Relaxed crystal structures

NaPTeO5 (P-1), relaxed in r2SCAN:
{"group": "P-1", "cell": {"a": 5.637, "b": 6.53, "c": 6.832, "alpha": 103.21, "beta": 106.65, "gamma": 109.3}, "sites": [["Na", "2i", 0.1735, 0.3565, 0.1219], ["P", "2i", 0.1779, 0.3631, 0.6747], ["Te", "2i", 0.38, 0.9439, 0.7446], ["O", "2i", 0.0396, 0.642, 0.2399], ["O", "2i", 0.0511, 0.212, 0.4249], ["O", "2i", 0.2615, 0.9328, 0.9798], ["O", "2i", 0.3739, 0.6097, 0.7013], ["O", "2i", 0.3768, 0.2751, 0.8014]]}

Na3PO4 (I-42m), relaxed in r2SCAN:
{"group": "I-42m", "cell": {"a": 5.662, "c": 6.323}, "sites": [["P", "2a", 0, 0, 0], ["Na", "2b", 0, 0, 0.5], ["Na", "4d", 0, 0.5, 0.25], ["O", "8i", 0.1586, 0.1586, 0.1405]]}

Na3PO4 (P21), relaxed in r2SCAN:
{"group": "P2_1", "cell": {"a": 5.491, "b": 5.576, "c": 6.602, "beta": 93.66}, "sites": [["Na", "2a", 0.2098, 0, 0.498], ["Na", "2a", 0.2231, 0.0949, 0.9805], ["Na", "2a", 0.2833, 0.4793, 0.3096], ["P", "2a", 0.2487, 0.5634, 0.7711], ["O", "2a", 0.0497, 0.7592, 0.7852], ["O", "2a", 0.1243, 0.333, 0.6805], ["O", "2a", 0.369, 0.5073, 0.9809], ["O", "2a", 0.4373, 0.6567, 0.6231]]}

Na3Sc2(PO4)3 (R32), relaxed in r2SCAN:
{"group": "R32", "cell": {"a": 8.495, "c": 12.825}, "sites": [["Sc", "6c", 0, 0, 0.1827], ["P", "9d", 0.2772, 0, 0], ["Na", "9d", 0.6185, 0, 0], ["O", "18f", 0.13, 0.9074, 0.0844], ["O", "18f", 0.4567, 0.1516, 0.0468]]}
